Relaxed structures: amorphous As24Ga11.5Se64.5

A learned potential made each cell by melting and quenching, and set its density. DFT then relaxed only the atoms.

A cell of the glass (As19Ga9Se51), relaxed in r2SCAN-D3:
79
Lattice="13.2181 0 0 0 13.2181 0 0 0 13.2181" pbc="T T T"
Se 1.51 5.763 0.099
Ga 0.204 7.843 0.13
Se 6.504 2.435 0.531
Se 9.381 7.464 0.695
Ga 3.702 6.619 0.872
Se 6.996 10.823 0.86
As 0.24 1.562 1.063
Se 3.574 8.972 1.227
Se 3.809 0.127 1.993
As 8.76 9.612 1.984
Se 0.138 12.619 1.989
Se 7.577 1.117 2.135
Se 12.81 8.793 2.176
As 3.78 2.843 2.345
Ga 0.726 5.195 2.348
Se 7.017 8.072 2.373
Se 11.593 4.909 2.512
Ga 11.1 7.249 2.64
Se 1.321 2.836 2.872
Se 4.032 5.602 3.057
Se 8.139 4.583 3.21
Ga 5.662 0.538 3.473
Ga 2.024 12.558 3.51
Se 10.706 1.547 3.783
Se 1.996 6.279 4.032
As 10.124 12.517 4.104
Ga 8.049 6.777 4.181
Se 2.332 10.304 4.212
Se 4.765 2.525 4.497
Se 10.042 7.968 4.625
Se 6.175 11.794 4.705
Se 11.885 11.109 4.822
As 7.665 3.979 5.434
Se 1.729 0.616 5.522
Ga 11.393 2.386 5.898
As 12.049 5.475 6.045
Se 6.782 6.081 6.089
Se 0.198 3.555 6.336
Ga 0.055 12.37 6.346
As 3.025 11.048 6.361
Se 7.961 9.739 6.571
Se 9.641 12.339 6.58
Se 9.942 4.141 6.743
Se 4.291 9.026 6.879
As 5.691 12.61 6.866
Se 7.835 0.436 7.548
Se 11.423 0.529 7.482
Se 3.811 3.609 7.71
Se 12.884 6.882 7.826
Se 1.082 10.73 7.765
As 6.003 10.29 7.919
Se 9.388 9.118 8.327
Se 3.247 5.786 8.386
Se 1.058 5.672 9.254
Se 2.618 0.644 9.42
Se 6.561 6.567 9.517
As 9.437 11.176 9.588
As 3.693 2.738 9.943
Se 8.838 6.21 9.914
Se 5.983 1.925 10.237
Se 11.354 3.948 10.293
Se 12.841 12.498 10.42
Se 7.159 11.081 10.493
As 8.987 3.902 10.631
As 0.728 1.432 10.698
Se 3.883 8.265 10.726
Se 10.602 9.989 11.309
As 6.011 7.594 11.628
Se 0.831 9.475 11.755
Se 9.784 0.308 12.228
As 5.63 0.733 12.293
Se 11.286 6.957 12.326
As 3.146 9.93 12.306
As 11.662 11.85 12.394
As 7.697 12.414 12.403
Se 2.04 1.195 12.715
As 11.593 4.505 12.711
Se 5.39 5.577 12.791
Se 9.29 4.028 13.069

A cell of the glass (As19Ga9Se51), relaxed in r2SCAN-D3:
79
Lattice="13.2181 0 0 0 13.2181 0 0 0 13.2181" pbc="T T T"
As 11.267 2.874 0.101
As 10.786 10.707 0.072
Se 7.368 2.29 0.341
Se 7.771 5.716 0.518
Se 8.588 11.713 0.502
Se 12.694 4.822 0.56
Se 4.685 10.902 0.803
Se 12.584 1.181 1.16
Ga 9.155 7.527 1.282
As 2.419 10.975 1.63
Se 2.52 8.239 1.683
Se 2.24 3.952 1.853
Se 0.319 7.825 2.347
Se 11.137 10.46 2.47
Se 7.584 9.002 2.55
Se 2.069 0.289 2.678
Se 5.65 4.598 2.668
As 0.109 4.495 2.837
As 8.856 11.107 2.785
Se 10.263 6.494 3.127
As 12.678 2.148 3.334
As 9.677 0.686 3.525
Se 10.41 2.954 3.629
As 4.172 8.121 3.621
Se 3.952 1.042 3.684
Se 3.706 3.767 3.71
Se 7.421 1.228 4.073
Se 4.12 10.428 4.335
Ga 8.659 7.728 4.364
As 7.168 4.635 4.674
Ga 0.617 7.808 4.763
Se 2.858 7.043 5.252
Se 6.732 6.828 5.499
Se 10.704 12.869 5.489
Se 0.343 10.01 5.609
Se 12.508 6.169 5.959
Se 9.771 9.184 5.968
Se 1.899 12.636 6.11
Se 1.739 2.798 6.345
As 2.627 10.263 6.285
As 3.568 1.19 6.396
Ga 7.372 1.621 6.422
Se 5.928 3.572 6.456
As 11.488 1.534 6.696
As 10.777 7.377 7.064
Se 6.697 12.686 7.221
Se 9.171 5.661 7.392
Se 9.378 2.053 7.939
Se 12.234 0.2 8.544
Se 3.565 5.409 8.474
Ga 1.357 12.925 8.515
Ga 2.257 3.221 8.67
As 10.529 4.138 8.797
Se 3.231 1.07 9.228
As 1.957 7.187 9.21
Se 10.591 10.493 9.292
Se 1.111 10.656 9.322
Se 11.138 8.273 9.35
As 7.328 12.692 9.542
Se 6.271 2.862 10.034
Se 0.102 5.787 9.964
Se 8.254 10.491 9.956
Ga 5.352 5.129 10.151
Se 6.584 7.113 10.393
Se 5.327 11.651 10.424
Se 1.115 3.798 10.661
Se 9.496 4.746 10.848
Se 11.896 1.992 11.117
As 2.604 10.418 11.169
Se 9.892 0.76 11.354
Se 2.529 7.963 11.396
Ga 8.42 2.673 11.468
Ga 5.4 2.78 12.401
Se 4.335 5.041 12.412
As 5.976 6.915 12.716
Se 10.331 8.457 12.666
As 5.479 12.751 12.653
Se 3.715 1.128 12.783
Se 1.037 11.091 12.885

A cell of the glass (As19Ga9Se51), relaxed in r2SCAN-D3:
79
Lattice="13.2181 0 0 0 13.2181 0 0 0 13.2181" pbc="T T T"
Se 7.554 2.653 0.112
As 0.03 8.891 0.134
Se 8.761 12.233 0.226
Se 4.014 3.026 0.709
Ga 4.559 0.742 0.827
Se 12.818 10.997 1.197
Se 3.191 12.008 1.387
As 1.536 6.204 1.458
Se 10.649 3.762 1.621
Se 3.08 8.003 1.598
Se 0.605 1.543 1.733
Se 12.671 7.38 1.919
As 8.799 5.183 2.083
As 7.999 1.579 2.245
Se 9.54 9.103 2.191
Se 8.436 11.228 2.298
Se 5.944 0.503 2.782
Se 7.281 3.702 3.414
Se 11.204 0.178 3.491
As 1.576 2.866 3.565
Se 5.867 6.638 3.746
Ga 3.685 7.578 3.896
Se 10.069 5.935 4.065
Se 12.871 3.882 4.469
Ga 9.833 8.5 4.467
As 6.447 10.263 4.526
Se 1.675 0.699 4.749
Se 4.015 9.878 4.951
Ga 11.857 1.819 5.096
Se 2.035 6.334 5.063
As 12.89 10.477 5.093
Se 10.814 11.712 5.076
Ga 8.737 4.319 5.336
Se 6.789 12.223 5.834
Ga 6.499 6.866 5.976
Se 11.689 8.58 5.955
Se 7.886 8.91 6.005
Se 9.604 2.183 6.094
Se 4.221 3.637 6.168
Se 0.264 0.994 6.636
Se 3.998 1.419 7.055
Ga 3.055 5.769 7.132
Se 7.794 5.313 7.222
Ga 3.73 9.36 7.325
Se 0.636 11.166 7.27
As 5.999 2.627 7.601
Se 4.901 7.25 7.789
Se 1.455 9.018 7.878
As 6.917 11.205 8.028
As 9.766 2.766 8.514
As 9.955 12.335 8.508
Se 11.46 4.409 8.551
Se 4.61 11.135 8.693
Se 10.016 7.803 8.979
Se 7.728 0.005 9.093
Se 11.263 1.037 9.148
Se 1.821 5.325 9.115
Se 5.518 3.111 9.906
As 4.477 0.907 10.024
As 11.653 9.283 10.014
As 10.69 5.955 10.31
Se 10.262 11.142 10.57
As 2.696 7.015 10.657
Se 2.3 1.224 10.932
Se 8.427 5.17 10.886
As 6.089 8.033 11.196
Se 2.153 10.7 11.434
Se 4.67 6.133 11.705
Se 5.606 13.096 12.008
As 2.531 3.333 12.066
Se 1.048 6.154 12.218
Se 11.119 8.531 12.245
Se 7.943 6.95 12.327
Ga 4.243 11.048 12.52
As 9.9 2.695 12.769
Se 5.948 9.487 13.104
As 1.219 12.233 13.116
Se 10.654 0.413 13.151
Se 0.353 3.071 13.206

A cell of the glass (As19Ga9Se51), relaxed in r2SCAN-D3:
79
Lattice="13.2181 0 0 0 13.2181 0 0 0 13.2181" pbc="T T T"
Se 7.916 13.097 0.058
As 13.058 10.773 0.204
Se 1.561 7.118 0.258
Se 9.21 3.86 0.65
Se 0.101 0.035 0.78
As 11.018 0.839 0.895
As 7.818 5.768 1.048
As 9.757 11.937 1.12
Se 4.399 4.906 1.291
As 0.907 4.998 1.285
As 3.714 7.234 1.351
Se 3.255 10.833 1.804
Se 4.117 1.263 2.162
Se 12.187 5.636 2.58
Se 12.789 10.242 2.554
Se 6.544 9.754 2.94
Se 6.602 12.09 2.877
As 9.073 6.477 3.11
As 0.363 12.45 3.173
Se 7.907 2.338 3.447
Ga 3.397 4.459 3.399
As 4.245 12.423 3.352
Se 2.327 2.32 3.554
As 9.628 4.053 3.593
Se 11.63 0.206 4.132
Se 2.284 6.564 4.114
Se 9.999 9.615 4.079
Ga 0.109 5.641 4.72
Se 7.351 7.013 4.67
As 7.787 9.406 4.98
Ga 10.836 11.489 5.333
Se 0.322 3.358 5.367
Se 5.039 4.584 5.377
Se 7.326 1.902 5.696
As 1.682 10.811 5.679
Se 9.874 4.302 5.985
Ga 3.621 6.444 6.14
Se 12.305 7.265 6.095
Se 9.506 2.053 6.583
Se 4.571 8.564 6.649
Se 2.324 12.904 6.563
Se 4.061 2.853 6.7
Se 12.759 10.694 6.833
Se 9.193 12.235 6.902
Ga 1.689 3.579 7.274
Se 2.531 9.35 7.533
Ga 0.675 7.486 7.793
Se 2.394 5.774 8.105
Se 9.821 9.058 8.1
Ga 0.524 12.616 8.148
Se 12.301 1.272 8.336
Se 6.624 5.319 8.513
Se 6.459 1.144 8.82
Ga 5.407 3.294 8.796
As 10.285 11.3 8.839
Se 10.937 5.672 8.894
Se 0.995 2.401 9.21
As 4.272 0.348 9.51
As 10.852 7.844 9.949
Se 0.027 8.302 9.924
Se 4.867 11.301 9.972
Se 8.468 11.577 10.346
Se 9.763 4.339 10.422
Se 1.049 12.191 10.48
Se 3.846 3.506 10.639
Se 4.473 7.179 10.754
As 6.459 5.77 10.864
Se 7.989 7.667 10.867
As 2.843 10.701 11.141
As 8.807 0.647 11.163
Se 11.149 0.986 11.704
Se 4.341 1.437 11.689
Ga 11.007 4.766 12.462
Se 10.877 10.753 12.542
Se 13.176 3.807 12.682
Se 4.958 8.253 12.762
Se 11.129 7.13 12.909
As 8.832 7.762 13.149
Se 3.156 12.224 13.057

A cell of the glass (As19Ga9Se51), relaxed in r2SCAN-D3:
79
Lattice="13.2181 0 0 0 13.2181 0 0 0 13.2181" pbc="T T T"
Se 3.003 7.041 0.004
Se 1.847 10.605 0.116
Se 5.123 1.806 0.337
As 7.663 8.174 0.308
As 6.336 12.91 0.464
Se 0.124 3.924 0.828
As 11.799 2.296 1.671
Se 7.332 6.391 1.817
Se 8.256 10.046 1.772
Se 8.079 0.661 1.919
Se 4.721 12.08 2.018
Se 9.883 3.797 2.109
Se 0.843 9.883 2.117
As 4.304 1.179 2.492
Se 4.217 4.594 2.526
As 12.524 11.682 2.659
Ga 0.217 4.89 2.98
Se 0.85 0.268 3.084
Se 4.414 8.779 3.151
Ga 3.342 6.702 3.398
Ga 6.491 7.781 3.582
As 6.628 1.367 3.661
Se 10.989 4.991 3.732
Se 0.974 6.975 3.678
Se 8.436 9.155 3.936
Se 1.287 3.244 4.409
Ga 3.662 3.912 4.725
As 9.036 12.081 4.73
Se 10.08 1.08 4.772
Se 7.002 3.788 4.769
Se 12.294 10.969 4.956
Se 6.69 12.722 5.134
Ga 0.734 12.678 5.329
Se 6.379 6.39 5.64
Se 2.99 11.893 5.737
Se 4.036 6.106 5.843
Se 4.119 2.054 6.17
Se 11.089 4.04 6.305
Se 1.857 8.745 6.327
Ga 0.221 3.418 6.51
Ga 10.984 1.395 6.879
Se 7.605 3.085 6.888
Se 9.265 11.2 6.967
Se 0.174 1.049 7.21
Se 11.886 7.509 7.228
As 5.316 3.44 7.709
Se 5.279 10.002 7.656
As 2.845 10.524 7.653
Se 1.541 4.945 7.92
As 0.861 7.542 8.085
As 8.178 12.977 8.143
Se 10.107 0.921 9.03
As 10.688 4.398 9.053
Se 3.905 6.717 9.302
Se 11.113 6.773 9.328
Se 7.723 7.738 9.544
Se 5.263 1.927 9.633
As 2.87 2.036 9.59
Ga 5.466 8.452 9.644
As 5.405 11.644 9.627
As 7.064 5.425 9.766
Se 0.035 10.846 9.818
Se 7.74 11.643 10.108
As 0.78 5.085 10.325
Se 11.105 10.105 10.34
Se 12.406 3.337 10.413
As 0.053 13.165 10.573
Se 8.975 4.263 10.723
Se 2.497 0.006 10.804
Se 4.862 10.083 11.332
Se 2.51 3.734 11.427
Ga 4.063 5.837 11.485
As 1.73 8.617 11.896
Se 6.289 5.269 12.035
Se 9.853 7.403 12.693
Se 12.964 7.564 12.704
As 11.292 9.289 12.733
Se 10.899 1.221 12.918
Se 12.598 12.756 12.85

A cell of the glass (As19Ga9Se51), relaxed in r2SCAN-D3:
79
Lattice="13.2181 0 0 0 13.2181 0 0 0 13.2181" pbc="T T T"
As 3.171 2.915 0.321
Se 9.771 6.881 0.312
Se 12.137 9.24 0.354
Se 2.911 9.886 0.373
Ga 12.376 11.586 0.396
Se 5.918 11.051 0.459
As 9.329 1.888 0.622
Se 6.782 8.882 0.622
As 3.851 6.112 0.691
Ga 1.109 8.447 0.929
Se 4.398 1.098 1.282
Se 7.827 3.671 1.383
Se 8.115 0.198 1.757
Ga 2.346 0.077 1.913
Se 2.967 4.449 2.193
Se 8.346 8.932 2.399
Se 10.299 2.736 2.696
Se 11.773 11.993 2.723
Se 0.972 1.968 3.08
As 12.135 6.956 3.114
Se 1.22 7.583 3.185
As 11.914 1.02 3.343
Se 2.223 11.568 3.526
Se 5.189 7.556 3.8
Se 8.321 5.696 4.108
Se 6.407 11.407 4.119
Se 11.123 8.728 4.432
As 7.468 7.945 4.46
Ga 4.237 12.084 4.651
Se 12.093 5.257 4.851
Se 4.184 1.246 5.128
As 1.867 1.14 5.385
As 4.415 5.97 5.496
Se 11.779 0.888 5.725
As 9.984 5.976 5.801
As 9.441 0.353 6.101
Se 9.364 11.068 6.135
Se 1.656 3.463 6.282
Se 2.596 7.348 6.377
As 12.508 8.514 6.44
Ga 6.919 11.345 6.413
Se 3.59 10.781 6.797
Se 9.658 3.804 6.903
Se 12.802 10.862 6.881
Se 5.9 6.147 7.388
Se 5.549 9.579 7.414
As 6.395 3.802 7.61
Se 6.334 0.145 7.666
Se 10.784 8.366 8.161
As 10.767 10.756 8.225
Se 1.918 0.394 8.419
Se 9.865 0.651 8.424
As 2.448 2.681 8.355
Ga 4.123 12.524 8.462
Se 0.466 5.64 8.808
As 2.607 6.881 8.754
As 9.637 4.746 9.102
Se 4.659 2.886 9.168
Se 1.822 8.982 9.535
Ga 7.895 12.83 9.527
Se 7.365 4.132 9.775
Ga 5.829 9.976 10.011
Se 8.184 10.489 9.962
Se 11.008 3.033 10.107
Se 1.305 3.937 10.086
Se 4.378 11.738 10.624
Se 5.303 7.888 10.999
Se 7.39 0.727 11.58
Ga 3.067 8.592 11.575
As 13.11 0.997 11.691
Se 11.369 6.238 11.837
Se 11.156 12.848 11.98
As 10.939 3.951 12.312
Se 4.785 4.387 12.491
Se 1.831 6.598 12.571
As 8.009 12.057 12.971
Se 1.32 12.581 12.977
Se 7.899 5.545 13.118
Se 12.944 2.878 13.196
